Relaxed crystal structures

Cs4MnSb2Cl12 (R-3m), relaxed in r2SCAN+U+rVV10:
{"group": "R-3m", "cell": {"a": 7.456, "c": 36.336}, "sites": [["Cs", "6c", 0, 0, 0.1236], ["Cs", "6c", 0, 0, 0.374], ["Mn", "3a", 0, 0, 0], ["Sb", "6c", 0, 0, 0.2459], ["Cl", "18h", 0.1605, 0.8395, 0.2078], ["Cl", "18h", 0.1581, 0.8419, 0.9598]]}

MnCl2 (I-42d), relaxed in r2SCAN+U+rVV10:
{"group": "I-42d", "cell": {"a": 5.317, "c": 11.122}, "sites": [["Mn", "4a", 0, 0, 0], ["Cl", "8d", 0.2604, 0.25, 0.125]]}

MnCl2 (P42/mnm), relaxed in r2SCAN+U+rVV10:
{"group": "P4_2/mnm", "cell": {"a": 5.979, "c": 3.763}, "sites": [["Mn", "2a", 0, 0, 0], ["Cl", "4f", 0.3015, 0.3015, 0]]}

MgMn2Cl6 (Pnnm), relaxed in r2SCAN+U+rVV10:
{"group": "Pnnm", "cell": {"a": 5.775, "b": 6.101, "c": 11.182}, "sites": [["Mg", "2a", 0, 0, 0], ["Mn", "4e", 0, 0, 0.3334], ["Cl", "4g", 0.2643, 0.3328, 0], ["Cl", "8h", 0.268, 0.3365, 0.3355]]}

Ni2MnCl6 (Pnnm), relaxed in r2SCAN+U+rVV10:
{"group": "Pnnm", "cell": {"a": 5.617, "b": 5.925, "c": 10.777}, "sites": [["Mn", "2a", 0, 0, 0], ["Ni", "4e", 0, 0, 0.3331], ["Cl", "4g", 0.2769, 0.3409, 0], ["Cl", "8h", 0.2647, 0.3302, 0.3277]]}

MnCl2 (Pbcn), relaxed in r2SCAN+U+rVV10:
{"group": "Pbcn", "cell": {"a": 5.775, "b": 7.16, "c": 6.333}, "sites": [["Mn", "4c", 0, 0.1441, 0.25], ["Cl", "8d", 0.2574, 0.3848, 0.4209]]}

Mn2CrCl6 (Pnnm), relaxed in r2SCAN+U+rVV10:
{"group": "Pnnm", "cell": {"a": 5.815, "b": 6.262, "c": 10.901}, "sites": [["Cr", "2a", 0, 0, 0], ["Mn", "4e", 0, 0, 0.3353], ["Cl", "4g", 0.2624, 0.3474, 0], ["Cl", "8h", 0.2676, 0.3453, 0.3371]]}

Mn2FeCl6 (Pnnm), relaxed in r2SCAN+U+rVV10:
{"group": "Pnnm", "cell": {"a": 5.743, "b": 6.032, "c": 11.198}, "sites": [["Fe", "2a", 0, 0, 0], ["Mn", "4e", 0, 0, 0.3323], ["Cl", "4g", 0.2632, 0.3286, 0], ["Cl", "8h", 0.2684, 0.334, 0.3358]]}
